Relaxed structures from a DFT study of La in place of Hf paired with a vacancy of O at the 180° domain wall on (110) in polar orthorhombic (Pca21) HfO2

They can include metastable forms and reference structures, such as a clean host or a free molecule. Learned potentials proposed many of the starting structures, and made any amorphous part.

The defect with the wall at one place (Hf71LaO143, charge +1), relaxed in r2SCAN+rVV10:
215
Lattice="10.0866 0 0 5.0433 7.2485 0 -0.0003 -2.2164 32.4521" pbc="T T T"
O 2.209 1.994 0.074
O 7.252 1.994 0.073
Hf 7.639 3.908 0.733
Hf 12.684 3.908 0.732
Hf 2.39 0.129 0.854
Hf 7.433 0.13 0.853
O 4.55 2.904 1.04
O 9.593 2.902 1.041
O 6.283 5.578 1.029
O 11.327 5.578 1.03
O 8.8 5.629 1.126
O 13.844 5.63 1.125
O 3.718 0.576 2.45
O 8.761 0.576 2.45
O 6.96 3.267 2.526
O 12.003 3.267 2.526
O 1.201 0.596 2.626
O 6.244 0.596 2.626
Hf 5.007 6.057 2.754
Hf 10.051 6.057 2.754
Hf 5.029 2.295 2.905
Hf 10.072 2.294 2.906
O 4.4 4.232 3.423
O 9.443 4.232 3.424
O 6.899 5.733 3.764
O 11.943 5.734 3.764
Hf 2.499 0.444 4.311
Hf 7.542 0.444 4.311
Hf 7.554 3.936 4.437
Hf 12.597 3.936 4.436
O 3.763 2.106 4.626
O 8.806 2.106 4.626
O 6.287 2.217 4.699
O 11.33 2.216 4.699
O 9.385 6.657 4.652
O 14.428 6.657 4.652
O 1.816 -0.141 6.142
O 6.859 -0.14 6.142
O 3.762 4.3 6.097
O 8.805 4.3 6.098
O 6.281 4.412 6.17
O 11.324 4.412 6.169
Hf 5.029 2.58 6.358
Hf 10.072 2.58 6.359
Hf 5.015 6.073 6.485
Hf 10.058 6.072 6.485
O 4.37 0.783 7.031
O 9.414 0.783 7.032
O 6.915 2.285 7.373
O 11.958 2.284 7.372
Hf 7.542 4.221 7.891
Hf 12.586 4.221 7.89
Hf 2.475 0.459 8.041
Hf 7.518 0.459 8.041
O 8.755 5.921 8.17
O 13.798 5.921 8.169
O 4.427 3.249 8.269
O 9.471 3.25 8.27
O 6.229 5.942 8.347
O 11.272 5.941 8.346
O 1.217 0.89 9.669
O 6.26 0.889 9.668
O 3.745 0.938 9.766
O 8.788 0.94 9.767
O 7.055 3.612 9.756
O 12.097 3.611 9.753
Hf 9.938 6.386 9.94
Hf 14.981 6.387 9.941
Hf 5.099 2.609 10.066
Hf 10.142 2.61 10.066
O 4.709 4.525 10.719
O 9.757 4.525 10.725
O 12.919 6.118 10.849
O 7.881 6.118 10.852
Hf 2.451 0.785 11.482
Hf 7.494 0.787 11.482
Hf 7.697 4.253 11.61
Hf 12.74 4.254 11.606
O 0.495 -0.22 11.813
O 5.533 -0.218 11.814
O 3.807 2.453 11.801
O 8.851 2.455 11.805
O 6.335 2.503 11.904
O 11.378 2.503 11.905
O 6.364 4.698 13.222
O 11.405 4.704 13.224
O 3.112 0.14 13.301
O 8.165 0.144 13.294
O 8.879 4.723 13.407
O 13.923 4.722 13.393
Hf 5.071 2.936 13.51
Hf 10.119 2.942 13.507
Hf 5.04 -0.821 13.657
Hf 10.09 -0.829 13.66
O 5.671 1.111 14.201
O 10.708 1.112 14.205
O 3.172 2.608 14.536
O 8.226 2.62 14.552
Hf 7.564 4.572 15.074
Hf 12.622 4.569 15.061
Hf 2.506 0.819 15.191
Hf 7.575 0.822 15.184
O 1.257 -1.023 15.403
O 6.31 -1.006 15.405
O 10.777 3.535 15.43
O 5.695 3.561 15.426
O 3.766 -0.903 15.486
O 8.823 -0.913 15.478
O 6.349 1.289 16.822
O 11.355 1.142 16.875
O 8.217 3.992 16.929
O 13.282 3.977 16.896
O 3.792 1.269 16.973
O 8.855 1.26 16.954
Hf 10.083 -0.562 17.12
Hf 5.07 -0.495 17.076
Hf 10.072 2.948 17.235
Hf 5.052 2.949 17.255
O 5.721 4.877 17.825
O 10.729 4.922 17.81
O 8.245 -0.864 18.206
O 3.287 -0.857 18.328
Hf 2.484 1.097 18.681
Hf 7.613 1.092 18.684
Hf 7.568 4.571 18.845
Hf 12.557 4.579 18.78
O 5.796 0.202 18.874
O 11.305 2.734 18.945
O 10.697 0.08 19.057
O 8.82 2.848 19.08
O 3.748 2.883 19.085
O 6.283 2.763 19.152
O 11.418 4.72 20.533
O 6.278 5.045 20.517
O 8.097 0.513 20.61
O 2.958 0.628 20.58
O 13.85 5.088 20.607
Hf 4.951 3.463 20.69
O 8.731 4.851 20.667
La 5.008 -0.572 20.753
Hf 10.052 3.154 20.771
Hf 10.103 -0.488 20.905
O 10.651 1.397 21.537
O 8.243 2.825 21.915
O 3.3 2.893 21.878
Hf 7.555 4.796 22.403
Hf 12.575 4.826 22.395
Hf 2.499 1.092 22.533
O 1.265 -0.751 22.649
O 5.764 3.605 22.6
O 6.385 -0.623 22.708
Hf 7.767 1.028 22.661
O 10.778 3.802 22.725
O 8.904 -0.682 22.765
O 3.732 -0.607 22.816
O 6.343 1.456 24.122
O 11.373 1.434 24.191
O 8.29 4.247 24.197
O 13.319 4.255 24.184
O 3.812 1.536 24.281
O 8.896 1.515 24.325
Hf 5.062 -0.286 24.418
Hf 10.156 -0.315 24.459
Hf 5.07 3.193 24.541
Hf 10.134 3.227 24.574
O 5.79 5.116 24.982
O 10.806 5.163 25.049
O 3.226 -0.599 25.497
O 8.284 -0.598 25.463
Hf 2.565 1.346 26.016
Hf 7.591 1.342 26.037
Hf 7.612 4.837 26.133
Hf 12.648 4.849 26.128
O 5.76 0.315 26.331
O 6.337 3.017 26.256
O 11.389 3.028 26.279
O 10.821 0.276 26.354
O 3.827 3.137 26.353
O 8.865 3.131 26.374
O 3.259 0.786 27.833
O 8.294 0.77 27.83
O 6.332 5.188 27.758
O 11.379 5.206 27.765
O 13.903 5.321 27.849
O 8.86 5.318 27.858
Hf 5.066 3.479 28.046
Hf 10.116 3.485 28.056
Hf 5.084 -0.27 28.175
Hf 10.131 -0.279 28.187
O 5.751 1.693 28.689
O 10.783 1.689 28.696
O 8.232 3.186 29.048
O 13.27 3.191 29.041
Hf 7.597 5.121 29.586
Hf 12.64 5.127 29.585
Hf 2.582 1.365 29.742
Hf 7.626 1.364 29.747
O 1.348 -0.423 29.844
O 6.388 -0.418 29.843
O 5.665 4.156 29.942
O 10.714 4.157 29.947
O 3.872 -0.398 30.026
O 8.915 -0.399 30.031
O 3.837 1.8 31.346
O 6.352 1.848 31.444
O 8.881 1.799 31.35
O 11.396 1.848 31.446
O 8.082 4.52 31.435
O 13.124 4.521 31.434
Hf 5.2 0.048 31.639
Hf 10.245 0.049 31.643
Hf 4.995 3.517 31.759
Hf 10.039 3.516 31.762
O 0.338 -1.818 32.394
O 5.38 -1.817 32.395

The defect with the wall at one place (Hf71LaO143, charge +1), relaxed in r2SCAN+rVV10:
215
Lattice="10.0866 0 0 5.0433 7.2485 0 -0.0003 -2.2164 32.4521" pbc="T T T"
O 2.251 2.017 0.049
O 7.301 2.018 0.046
Hf 7.682 3.936 0.679
Hf 12.725 3.934 0.68
Hf 2.435 0.153 0.808
Hf 7.48 0.154 0.803
O 4.594 2.927 1.01
O 9.643 2.931 1.011
O 6.325 5.604 1.002
O 11.369 5.602 0.998
O 8.841 5.651 1.101
O 13.884 5.651 1.102
O 3.768 0.598 2.42
O 8.814 0.604 2.421
O 7.011 3.292 2.49
O 12.063 3.288 2.498
O 1.253 0.623 2.604
O 6.297 0.622 2.59
Hf 5.057 6.09 2.704
Hf 10.105 6.084 2.707
Hf 5.085 2.319 2.857
Hf 10.135 2.327 2.854
O 4.467 4.26 3.403
O 9.504 4.26 3.398
O 6.95 5.768 3.749
O 12.004 5.757 3.733
Hf 2.568 0.472 4.271
Hf 7.596 0.469 4.258
Hf 7.6 3.97 4.381
Hf 12.669 3.967 4.388
O 3.832 2.125 4.6
O 8.865 2.142 4.602
O 9.481 6.709 4.623
O 14.486 6.683 4.628
O 6.352 2.236 4.675
O 11.41 2.245 4.684
O 8.826 4.437 6.018
O 1.916 -0.108 6.127
O 6.936 -0.123 6.094
O 3.821 4.29 6.072
O 6.32 4.408 6.152
O 11.384 4.418 6.169
Hf 5.093 2.586 6.317
Hf 10.106 2.653 6.274
Hf 5.104 6.096 6.432
Hf 10.123 6.096 6.453
O 4.412 0.777 7.023
O 9.489 0.822 7.008
O 6.933 2.286 7.402
O 11.89 2.292 7.524
Hf 7.563 4.24 7.881
Hf 12.692 4.246 7.878
Hf 2.564 0.471 8.042
Hf 7.661 0.479 7.977
O 9.383 3.354 8.071
O 13.956 5.884 8.142
O 4.48 3.23 8.254
O 8.892 5.913 8.349
O 6.354 5.996 8.277
O 11.427 6.031 8.283
O 8.801 0.621 9.73
O 3.853 0.947 9.715
O 6.369 0.989 9.803
O 7.083 3.661 9.807
O 12.222 3.775 9.777
Hf 5.181 -0.635 9.887
O 1.401 0.752 9.864
La 10.168 2.578 9.95
Hf 5.123 6.304 9.968
Hf 5.072 2.662 10.102
O 4.527 4.547 10.734
O 6.933 5.976 11.111
O 11.875 6.043 11.074
Hf 2.578 0.697 11.6
Hf 7.644 0.728 11.592
Hf 12.676 4.242 11.73
O 4.368 -0.493 11.798
O 3.823 2.399 11.847
O 9.441 -0.296 11.922
O 8.791 2.526 11.905
Hf 7.409 4.178 11.858
O 6.271 2.468 11.962
O 11.443 2.544 12.013
O 8.833 4.607 13.318
O 1.843 0.149 13.394
O 6.9 0.157 13.381
O 13.89 4.584 13.389
O 6.28 4.665 13.521
O 11.364 4.687 13.478
Hf 10.114 2.864 13.615
Hf 5.062 -0.906 13.739
Hf 5.02 2.835 13.655
Hf 10.085 -0.871 13.771
O 4.342 1.018 14.179
O 9.413 1.065 14.247
O 6.893 2.552 14.66
O 11.95 2.552 14.694
Hf 7.584 4.492 15.235
Hf 12.612 4.496 15.213
Hf 2.521 0.739 15.33
Hf 7.572 0.751 15.325
O 9.417 3.467 15.528
O 8.839 6.168 15.453
O 13.873 6.178 15.477
O 1.268 -0.967 15.571
O 6.305 -0.961 15.55
O 4.355 3.427 15.552
O 3.801 1.09 16.955
O 8.841 1.108 16.962
O 6.317 1.222 17.046
O 6.883 3.921 17.027
O 11.918 3.936 17.031
O 11.359 1.22 17.055
Hf 5.068 -0.619 17.244
Hf 10.104 -0.613 17.253
Hf 5.046 2.871 17.384
Hf 10.092 2.88 17.372
O 4.395 4.839 17.894
O 9.426 4.843 17.887
O 1.902 -0.913 18.245
O 6.95 -0.907 18.238
Hf 2.537 1.022 18.783
Hf 7.58 1.028 18.783
Hf 7.551 4.515 18.945
Hf 12.595 4.515 18.939
O 3.742 2.727 19.042
O 8.789 2.732 19.04
O 4.468 0.058 19.14
O 9.506 0.058 19.145
O 6.262 2.752 19.228
O 11.305 2.752 19.224
O 6.296 4.95 20.548
O 11.34 4.951 20.543
O 2.052 0.422 20.632
O 7.096 0.423 20.632
O 8.825 4.999 20.641
O 13.868 4.998 20.643
Hf 4.932 3.199 20.84
Hf 9.978 3.198 20.836
Hf 5.139 -0.581 20.957
Hf 10.182 -0.582 20.96
O 4.753 1.333 21.592
O 9.798 1.333 21.592
O 7.926 2.928 21.723
O 12.968 2.927 21.724
Hf 7.539 4.842 22.382
Hf 12.58 4.842 22.382
Hf 2.701 1.063 22.503
Hf 7.745 1.063 22.503
O 3.851 -0.737 22.678
O 8.894 -0.736 22.679
O 5.585 3.836 22.691
O 10.628 3.837 22.689
O 1.335 -0.686 22.775
O 6.378 -0.685 22.774
O 6.417 1.509 24.099
O 11.46 1.509 24.099
O 8.218 4.2 24.176
O 13.262 4.201 24.175
O 3.89 1.529 24.275
O 8.934 1.529 24.276
Hf 5.127 -0.258 24.404
Hf 10.17 -0.258 24.404
Hf 5.106 3.227 24.556
Hf 10.149 3.228 24.555
O 5.735 5.165 25.073
O 10.778 5.165 25.072
O 3.235 -0.582 25.413
O 8.278 -0.582 25.414
Hf 2.592 1.377 25.961
Hf 7.636 1.377 25.961
Hf 7.624 4.869 26.087
Hf 12.667 4.869 26.086
O 5.793 0.341 26.302
O 10.836 0.341 26.302
O 6.372 3.038 26.276
O 11.415 3.038 26.275
O 3.847 3.149 26.348
O 8.891 3.15 26.348
O 6.372 5.233 27.748
O 11.415 5.233 27.747
O 3.274 0.792 27.792
O 8.318 0.793 27.792
O 8.896 5.344 27.819
O 13.94 5.344 27.819
Hf 5.105 3.513 28.008
Hf 10.148 3.512 28.008
Hf 5.118 -0.243 28.134
Hf 10.162 -0.244 28.134
O 5.763 1.716 28.681
O 10.807 1.715 28.681
O 8.262 3.217 29.022
O 13.306 3.217 29.021
Hf 7.635 5.154 29.541
Hf 12.678 5.154 29.54
Hf 2.615 1.392 29.691
Hf 7.659 1.392 29.69
O 1.378 -0.395 29.819
O 6.422 -0.395 29.818
O 5.706 4.182 29.919
O 10.749 4.181 29.918
O 3.905 -0.374 29.997
O 8.948 -0.375 29.995
O 3.872 1.822 31.318
O 8.916 1.821 31.317
O 6.388 1.872 31.417
O 11.432 1.87 31.415
O 8.121 4.545 31.405
O 13.165 4.542 31.403
Hf 5.239 0.071 31.59
Hf 10.281 0.07 31.59
Hf 5.033 3.542 31.715
Hf 10.078 3.542 31.715
O 0.375 -1.792 32.374
O 5.425 -1.792 32.369

The defect with the wall at one place (Hf71LaO143, charge +1), relaxed in r2SCAN+rVV10:
215
Lattice="10.0866 0 0 5.0433 7.2485 0 -0.0003 -2.2164 32.4521" pbc="T T T"
O 2.201 1.999 0.068
O 7.244 1.999 0.068
Hf 7.631 3.914 0.717
Hf 12.674 3.914 0.717
Hf 2.38 0.135 0.84
Hf 7.424 0.135 0.839
O 4.542 2.909 1.032
O 9.585 2.909 1.032
O 6.273 5.584 1.022
O 11.317 5.583 1.022
O 8.79 5.634 1.119
O 13.833 5.634 1.118
O 3.708 0.581 2.443
O 8.752 0.581 2.442
O 6.953 3.273 2.518
O 11.996 3.273 2.518
O 1.191 0.602 2.619
O 6.235 0.602 2.619
Hf 4.999 6.063 2.74
Hf 10.042 6.064 2.74
Hf 5.021 2.301 2.891
Hf 10.065 2.301 2.892
O 4.394 4.239 3.418
O 9.437 4.239 3.418
O 6.891 5.74 3.758
O 11.934 5.74 3.758
Hf 2.491 0.45 4.298
Hf 7.535 0.45 4.297
Hf 7.547 3.943 4.421
Hf 12.59 3.943 4.421
O 3.757 2.111 4.618
O 8.8 2.111 4.618
O 9.377 6.663 4.645
O 14.42 6.662 4.645
O 6.281 2.223 4.691
O 11.324 2.223 4.692
O 1.811 -0.136 6.136
O 6.853 -0.135 6.134
O 3.752 4.305 6.091
O 8.797 4.307 6.091
O 6.272 4.417 6.161
O 11.315 4.417 6.163
Hf 5.021 2.586 6.342
Hf 10.064 2.587 6.344
Hf 5.008 6.079 6.472
Hf 10.051 6.08 6.471
O 4.365 0.79 7.026
O 9.407 0.789 7.024
O 6.905 2.291 7.367
O 11.947 2.289 7.369
Hf 7.535 4.229 7.876
Hf 12.577 4.228 7.877
Hf 2.469 0.465 8.03
Hf 7.513 0.466 8.025
O 8.752 5.927 8.165
O 13.794 5.925 8.162
O 4.418 3.255 8.26
O 9.46 3.25 8.262
O 6.223 5.949 8.342
O 11.268 5.949 8.339
O 1.215 0.889 9.669
O 6.257 0.898 9.663
O 7.043 3.624 9.743
O 12.088 3.606 9.744
O 3.741 0.948 9.758
O 8.784 0.941 9.754
Hf 9.939 6.4 9.928
Hf 14.974 6.391 9.931
Hf 5.091 2.618 10.045
Hf 10.139 2.611 10.051
O 4.693 4.527 10.716
O 9.76 4.533 10.708
O 7.881 6.133 10.844
O 12.9 6.121 10.834
Hf 2.444 0.789 11.478
Hf 7.495 0.789 11.467
Hf 7.709 4.269 11.584
Hf 12.722 4.258 11.589
O 0.456 -0.193 11.815
O 5.525 -0.199 11.815
O 3.791 2.456 11.794
O 8.849 2.453 11.793
O 6.342 2.516 11.895
O 11.372 2.493 11.908
O 6.394 4.805 13.146
O 11.397 4.679 13.207
O 8.144 0.13 13.288
O 3.093 0.157 13.322
O 8.894 4.71 13.378
O 13.912 4.714 13.386
Hf 10.102 2.918 13.503
Hf 5.08 2.975 13.452
Hf 5.026 -0.826 13.649
Hf 10.091 -0.839 13.658
O 5.648 1.14 14.234
O 10.715 1.086 14.243
O 8.227 2.598 14.56
O 3.256 2.605 14.681
Hf 7.616 4.566 15.065
Hf 12.571 4.575 15.059
Hf 2.512 0.792 15.228
Hf 7.511 0.8 15.163
O 5.792 3.69 15.224
O 6.262 -1.05 15.364
O 10.704 3.556 15.419
O 3.775 -0.927 15.472
O 8.792 -0.898 15.474
O 1.243 -1.026 15.565
O 6.377 0.954 16.921
O 11.324 1.277 16.904
O 3.69 1.083 17.047
O 8.808 1.317 16.984
O 8.096 3.98 16.982
O 13.041 4.093 16.954
Hf 9.997 -0.308 17.074
La 5.013 2.906 17.12
Hf 5.013 -0.615 17.156
Hf 10.108 2.987 17.281
O 10.647 4.869 17.916
O 3.199 -0.947 18.295
O 8.344 -0.882 18.257
Hf 2.516 1.025 18.783
Hf 7.535 1.056 18.775
Hf 12.588 4.567 18.909
O 10.809 -0.16 18.984
O 11.356 2.726 19.029
Hf 7.771 4.504 19.037
O 5.739 0.028 19.107
O 8.909 2.793 19.139
O 6.388 2.852 19.079
O 3.739 2.872 19.189
O 6.343 4.932 20.491
O 3.252 0.476 20.578
O 8.28 0.483 20.565
O 11.374 4.91 20.566
O 8.898 4.99 20.704
O 13.902 5.011 20.661
Hf 5.067 3.189 20.793
Hf 10.161 3.159 20.835
Hf 10.115 -0.578 20.92
Hf 5.093 -0.545 20.954
O 10.842 1.344 21.363
O 5.773 1.39 21.427
O 8.294 2.872 21.845
O 3.239 2.872 21.879
Hf 7.592 4.819 22.413
Hf 12.654 4.822 22.391
Hf 2.571 1.067 22.516
Hf 7.608 1.079 22.511
O 1.298 -0.754 22.632
O 6.351 -0.744 22.657
O 8.876 -0.626 22.737
O 10.831 3.744 22.727
O 5.767 3.785 22.701
O 3.827 -0.632 22.758
O 11.381 1.412 24.147
O 6.341 1.431 24.154
O 8.298 4.257 24.192
O 13.35 4.273 24.195
O 3.819 1.538 24.268
O 8.862 1.54 24.26
Hf 5.085 -0.29 24.436
Hf 10.121 -0.296 24.426
Hf 5.085 3.209 24.551
Hf 10.133 3.2 24.564
O 5.779 5.157 25.035
O 10.81 5.154 25.043
O 3.237 -0.595 25.465
O 8.276 -0.589 25.458
Hf 2.561 1.347 25.995
Hf 7.604 1.353 25.993
Hf 7.606 4.85 26.126
Hf 12.649 4.851 26.121
O 5.764 0.312 26.339
O 10.803 0.311 26.335
O 6.344 3.029 26.26
O 11.391 3.024 26.261
O 3.824 3.134 26.358
O 8.866 3.133 26.362
O 3.244 0.781 27.818
O 8.287 0.781 27.818
O 6.333 5.204 27.759
O 11.377 5.204 27.76
O 8.858 5.326 27.846
O 13.901 5.327 27.842
Hf 5.066 3.489 28.037
Hf 10.11 3.49 28.042
Hf 5.081 -0.265 28.168
Hf 10.123 -0.263 28.165
O 5.734 1.7 28.693
O 10.777 1.7 28.692
O 8.225 3.198 29.039
O 13.268 3.198 29.037
Hf 7.591 5.133 29.575
Hf 12.636 5.133 29.573
Hf 2.576 1.372 29.726
Hf 7.619 1.372 29.726
O 1.338 -0.413 29.836
O 6.382 -0.414 29.837
O 5.661 4.164 29.938
O 10.706 4.164 29.94
O 3.863 -0.392 30.021
O 8.907 -0.392 30.02
O 3.828 1.805 31.34
O 8.871 1.805 31.34
O 6.344 1.854 31.436
O 11.387 1.854 31.436
O 8.073 4.526 31.428
O 13.116 4.526 31.427
Hf 5.193 0.054 31.626
Hf 10.236 0.054 31.625
Hf 4.987 3.523 31.747
Hf 10.03 3.522 31.748
O 0.328 -1.811 32.389
O 5.372 -1.811 32.389

The defect with the wall at one place (Hf71LaO143, charge +1), relaxed in r2SCAN+rVV10:
215
Lattice="10.0866 0 0 5.0433 7.2485 0 -0.0003 -2.2164 32.4521" pbc="T T T"
O 2.238 2.001 0.064
O 7.281 2.001 0.064
Hf 7.666 3.918 0.71
Hf 12.709 3.917 0.71
Hf 2.418 0.137 0.833
Hf 7.461 0.137 0.833
O 4.581 2.917 1.027
O 9.624 2.918 1.027
O 6.31 5.586 1.017
O 11.353 5.586 1.017
O 8.825 5.636 1.116
O 13.869 5.636 1.115
O 3.751 0.591 2.43
O 8.794 0.591 2.429
O 6.996 3.282 2.515
O 12.039 3.281 2.514
O 1.232 0.613 2.613
O 6.275 0.613 2.613
Hf 5.038 6.075 2.73
Hf 10.081 6.075 2.731
Hf 5.065 2.314 2.884
Hf 10.107 2.314 2.884
O 4.435 4.25 3.413
O 9.478 4.251 3.414
O 6.928 5.75 3.754
O 11.972 5.75 3.754
Hf 2.535 0.467 4.286
Hf 7.579 0.467 4.285
Hf 7.592 3.961 4.417
Hf 12.635 3.96 4.415
O 3.799 2.126 4.608
O 8.842 2.127 4.609
O 9.419 6.675 4.632
O 14.463 6.675 4.631
O 6.324 2.246 4.69
O 11.366 2.246 4.689
O 1.863 -0.107 6.112
O 6.903 -0.106 6.111
O 3.799 4.325 6.085
O 8.841 4.327 6.089
O 6.318 4.43 6.184
O 11.361 4.433 6.184
Hf 5.058 2.607 6.332
Hf 10.102 2.608 6.334
Hf 5.061 6.106 6.457
Hf 10.101 6.107 6.462
O 4.39 0.801 6.99
O 9.432 0.802 6.987
O 6.9 2.305 7.4
O 11.95 2.303 7.389
Hf 7.581 4.256 7.891
Hf 12.624 4.257 7.886
Hf 2.541 0.505 8.02
Hf 7.583 0.506 8.017
O 8.845 5.925 8.195
O 13.886 5.926 8.182
O 4.374 3.201 8.256
O 9.416 3.206 8.259
O 6.321 6.037 8.289
O 11.364 6.043 8.294
O 3.797 0.858 9.702
O 8.834 0.86 9.693
O 6.91 3.693 9.733
O 11.936 3.686 9.711
O 1.275 0.972 9.784
O 6.318 0.978 9.802
Hf 5.06 6.397 9.931
Hf 10.106 6.404 9.94
Hf 10.103 2.64 10.065
Hf 5.067 2.656 10.061
O 4.384 4.599 10.574
O 9.449 4.601 10.609
O 6.907 6.098 11
O 11.956 6.112 11.004
Hf 2.536 0.79 11.496
Hf 7.592 0.8 11.497
Hf 7.603 4.302 11.628
Hf 12.603 4.292 11.602
O 3.807 2.468 11.797
O 8.855 2.47 11.803
O 4.377 -0.252 11.894
O 9.452 -0.211 11.866
O 6.354 2.578 11.916
O 11.367 2.553 11.902
O 13.859 4.72 13.199
O 8.838 4.617 13.34
O 1.889 0.212 13.351
O 6.893 0.243 13.36
O 11.345 4.748 13.352
O 6.339 4.755 13.379
Hf 10.121 2.933 13.55
Hf 5.057 2.976 13.499
Hf 5.067 -0.838 13.691
Hf 10.116 -0.828 13.66
O 9.445 1.156 14.249
O 4.444 1.182 14.299
O 11.978 2.626 14.59
O 6.869 2.654 14.792
Hf 7.59 4.588 15.135
Hf 12.649 4.563 15.073
Hf 2.572 0.804 15.232
Hf 7.571 0.772 15.222
O 4.484 3.833 15.272
O 3.804 -1 15.396
O 8.832 -0.948 15.38
O 6.317 -1.04 15.526
O 1.269 -0.913 15.525
O 9.485 3.595 15.563
O 11.394 1.208 16.901
O 12.416 3.767 16.947
O 6.437 0.966 16.961
O 3.758 1.058 17.04
O 8.892 1.249 17.041
Hf 10.063 -0.399 17.082
O 7.056 4.337 17.108
Hf 5.049 -0.623 17.204
La 5.126 2.909 17.153
Hf 10.306 2.936 17.279
O 10.474 4.833 18.026
O 8.424 -1.109 18.142
O 3.262 -0.93 18.334
Hf 2.57 1.008 18.775
Hf 7.593 1.059 18.771
Hf 12.533 4.513 18.93
O 10.837 -0.174 18.993
O 8.927 2.868 18.959
Hf 7.711 4.528 19.034
O 5.839 -0.05 19.12
O 3.785 2.897 19.126
O 11.387 2.637 19.181
O 6.446 2.712 19.233
O 8.328 0.46 20.53
O 6.331 4.9 20.495
O 3.275 0.478 20.581
O 11.374 4.871 20.581
O 8.895 4.969 20.744
O 13.899 4.982 20.683
Hf 5.07 3.144 20.815
Hf 10.137 3.126 20.841
Hf 10.127 -0.608 20.924
Hf 5.097 -0.582 20.958
O 10.806 1.309 21.433
O 5.752 1.338 21.478
O 8.27 2.83 21.811
O 3.237 2.839 21.874
Hf 7.603 4.791 22.422
Hf 12.662 4.789 22.395
Hf 2.573 1.042 22.521
Hf 7.611 1.044 22.513
O 1.31 -0.791 22.637
O 6.361 -0.782 22.656
O 8.88 -0.651 22.739
O 10.828 3.708 22.721
O 5.775 3.753 22.707
O 3.831 -0.653 22.771
O 6.362 1.403 24.159
O 11.4 1.388 24.161
O 8.316 4.223 24.191
O 13.365 4.244 24.198
O 3.836 1.517 24.273
O 8.877 1.519 24.253
Hf 5.098 -0.313 24.433
Hf 10.135 -0.319 24.423
Hf 5.102 3.184 24.557
Hf 10.153 3.174 24.567
O 5.796 5.135 25.037
O 10.828 5.13 25.041
O 3.255 -0.617 25.468
O 8.294 -0.61 25.458
Hf 2.58 1.326 25.997
Hf 7.624 1.332 25.992
Hf 7.627 4.828 26.126
Hf 12.67 4.831 26.121
O 5.782 0.294 26.338
O 10.818 0.292 26.335
O 6.366 3.009 26.262
O 11.414 3.006 26.266
O 3.845 3.115 26.362
O 8.889 3.111 26.363
O 3.267 0.763 27.82
O 8.309 0.764 27.818
O 6.359 5.191 27.758
O 11.402 5.191 27.759
O 8.884 5.311 27.844
O 13.927 5.313 27.84
Hf 5.091 3.476 28.037
Hf 10.135 3.477 28.04
Hf 5.106 -0.278 28.167
Hf 10.148 -0.277 28.165
O 5.757 1.687 28.694
O 10.801 1.687 28.693
O 8.249 3.187 29.036
O 13.292 3.187 29.035
Hf 7.619 5.124 29.571
Hf 12.664 5.124 29.569
Hf 2.604 1.362 29.724
Hf 7.647 1.362 29.723
O 1.367 -0.423 29.836
O 6.41 -0.424 29.837
O 5.688 4.157 29.935
O 10.733 4.156 29.936
O 3.892 -0.401 30.021
O 8.935 -0.401 30.02
O 3.861 1.803 31.334
O 8.904 1.802 31.334
O 6.376 1.852 31.433
O 11.419 1.852 31.433
O 8.104 4.52 31.424
O 13.148 4.521 31.423
Hf 5.224 0.053 31.621
Hf 10.267 0.053 31.62
Hf 5.02 3.52 31.744
Hf 10.063 3.52 31.745
O 0.361 -1.811 32.385
O 5.404 -1.811 32.385
